Relaxed structures: P63/mmc GaS(0001) on F-43m BN(110)

4 cells of GaS(0001) on 5 of BN(110), with [11-20] along [001]; the film is strained by +3.0% and +0.9% in the plane and −1.0% along its normal. The learned potential PET-MAD placed the film on the substrate, for up to three pairs of terminations. DFT then relaxed up to 6 Å on each side of the interface, with the rest of the substrate held and the rest of the film rigid, and the same atoms of each slab alone.

The interface (55 B, 24 Ga, 55 N and 24 S atoms), relaxed in r2SCAN+rVV10:
158
Lattice="0 3.6106 0 -12.7653 0 0 0 0 50.4" pbc="T T F"
N -11.489 2.765 7.357
N -8.936 2.765 7.357
N -6.383 2.765 7.357
N -3.83 2.765 7.357
N -1.277 2.765 7.357
B -10.213 3.421 7.577
B -7.66 3.421 7.577
B -5.107 3.421 7.577
B -2.554 3.421 7.577
B -0.001 3.421 7.577
N -10.213 0.923 8.598
N -7.66 0.923 8.598
N -5.106 0.923 8.598
N -2.553 0.923 8.598
N 0 0.923 8.598
B -11.489 1.801 8.58
B -8.936 1.801 8.58
B -6.383 1.801 8.58
B -3.83 1.801 8.58
B -1.277 1.801 8.58
N -11.489 2.706 9.905
N -8.936 2.706 9.905
N -6.383 2.706 9.905
N -3.83 2.706 9.905
N -1.277 2.706 9.905
B -10.212 3.607 9.921
B -7.659 3.607 9.921
B -5.106 3.607 9.921
B -2.553 3.607 9.921
B 0 3.607 9.921
N -10.212 0.903 11.173
N -7.659 0.903 11.173
N -5.106 0.903 11.173
N -2.553 0.903 11.173
N 0 0.903 11.173
B -11.489 1.805 11.173
B -8.936 1.805 11.173
B -6.383 1.805 11.173
B -3.83 1.805 11.173
B -1.276 1.805 11.173
B -10.212 0 12.45
B -7.659 0 12.45
B -5.106 0 12.45
B -2.553 0 12.45
B 0 0 12.45
N -11.489 2.708 12.45
N -8.936 2.708 12.45
N -6.383 2.708 12.45
N -3.83 2.708 12.45
N -1.276 2.708 12.45
N -10.212 0.903 13.726
N -7.659 0.903 13.726
N -5.106 0.903 13.726
N -2.553 0.903 13.726
N 0 0.903 13.726
B -11.489 1.805 13.726
B -8.936 1.805 13.726
B -6.383 1.805 13.726
B -3.83 1.805 13.726
B -1.276 1.805 13.726
B -10.212 0 15.003
B -7.659 0 15.003
B -5.106 0 15.003
B -2.553 0 15.003
B 0 0 15.003
N -11.489 2.708 15.003
N -8.936 2.708 15.003
N -6.383 2.708 15.003
N -3.83 2.708 15.003
N -1.276 2.708 15.003
N -10.212 0.903 16.28
N -7.659 0.903 16.28
N -5.106 0.903 16.28
N -2.553 0.903 16.28
N 0 0.903 16.28
B -11.489 1.805 16.28
B -8.936 1.805 16.28
B -6.383 1.805 16.28
B -3.83 1.805 16.28
B -1.276 1.805 16.28
N -11.486 2.701 17.549
N -8.939 2.701 17.55
N -6.383 2.706 17.55
N -3.828 2.706 17.549
N -1.27 2.705 17.547
B -12.76 3.604 17.539
B -10.213 3.603 17.539
B -7.663 3.6 17.538
B -5.105 3.603 17.542
B -2.549 3.601 17.54
N -10.211 0.921 18.858
N -7.654 0.92 18.859
N -5.105 0.923 18.864
N -2.553 0.923 18.86
N -0.001 0.922 18.859
B -11.488 1.796 18.881
B -8.933 1.795 18.883
B -6.381 1.801 18.886
B -3.829 1.801 18.885
B -1.275 1.8 18.881
B -12.762 3.429 19.887
B -10.213 3.428 19.887
B -7.662 3.43 19.891
B -5.105 3.432 19.901
B -2.55 3.431 19.89
N -11.488 2.762 20.095
N -8.938 2.765 20.097
N -6.385 2.768 20.106
N -3.826 2.768 20.105
N -1.273 2.769 20.096
S -11.477 0.361 23.296
S -5.093 0.356 23.285
S -8.279 2.137 23.312
S -1.911 2.138 23.317
Ga -9.359 0.336 24.345
Ga -2.985 0.337 24.349
Ga -12.552 2.161 24.336
Ga -6.162 2.157 24.333
Ga -9.363 0.346 26.781
Ga -2.982 0.346 26.784
Ga -12.552 2.155 26.775
Ga -6.164 2.155 26.775
S -11.477 0.348 27.818
S -5.095 0.348 27.818
S -8.286 2.153 27.818
S -1.903 2.153 27.818
S -9.366 0.356 30.952
S -2.983 0.356 30.952
S -12.557 2.161 30.952
S -6.174 2.161 30.952
Ga -11.483 0.355 31.998
Ga -5.1 0.355 31.998
Ga -8.291 2.16 31.998
Ga -1.909 2.16 31.998
Ga -11.484 0.352 34.438
Ga -5.102 0.352 34.438
Ga -8.293 2.158 34.438
Ga -1.91 2.158 34.438
S -9.367 0.352 35.48
S -2.984 0.352 35.48
S -12.558 2.158 35.48
S -6.175 2.158 35.48
S -11.477 0.354 38.615
S -5.094 0.354 38.615
S -8.286 2.159 38.615
S -1.903 2.159 38.615
Ga -9.359 0.354 39.657
Ga -2.976 0.354 39.657
Ga -12.55 2.159 39.657
Ga -6.167 2.159 39.657
Ga -9.36 0.353 42.104
Ga -2.978 0.353 42.104
Ga -12.552 2.158 42.104
Ga -6.169 2.158 42.104
S -11.477 0.354 43.155
S -5.094 0.354 43.155
S -8.285 2.159 43.155
S -1.903 2.159 43.155

The strained slab of P63/mmc GaS(0001) alone (24 Ga and 24 S atoms), relaxed in r2SCAN+rVV10:
48
Lattice="0 3.6106 0 -12.7653 0 0 0 0 33.6" pbc="T T F"
S -11.475 0.349 6.88
S -5.092 0.349 6.88
S -8.284 2.154 6.88
S -1.901 2.154 6.88
Ga -9.359 0.349 7.921
Ga -2.976 0.349 7.921
Ga -12.55 2.154 7.921
Ga -6.167 2.154 7.921
Ga -9.36 0.349 10.361
Ga -2.977 0.349 10.361
Ga -12.551 2.155 10.361
Ga -6.169 2.155 10.361
S -11.477 0.349 11.402
S -5.094 0.349 11.402
S -8.285 2.155 11.402
S -1.903 2.155 11.402
S -9.365 0.357 14.536
S -2.982 0.357 14.536
S -12.556 2.163 14.536
S -6.174 2.163 14.536
Ga -11.482 0.357 15.582
Ga -5.1 0.357 15.582
Ga -8.291 2.162 15.582
Ga -1.908 2.162 15.582
Ga -11.484 0.354 18.022
Ga -5.101 0.354 18.022
Ga -8.293 2.159 18.022
Ga -1.91 2.159 18.022
S -9.366 0.354 19.063
S -2.983 0.354 19.063
S -12.557 2.159 19.063
S -6.175 2.159 19.063
S -11.476 0.356 22.199
S -5.094 0.356 22.199
S -8.285 2.161 22.199
S -1.902 2.161 22.199
Ga -9.358 0.355 23.241
Ga -2.976 0.355 23.241
Ga -12.55 2.161 23.241
Ga -6.167 2.161 23.241
Ga -9.36 0.355 25.688
Ga -2.977 0.355 25.688
Ga -12.551 2.16 25.688
Ga -6.169 2.16 25.688
S -11.476 0.356 26.738
S -5.094 0.356 26.738
S -8.285 2.161 26.738
S -1.902 2.161 26.738
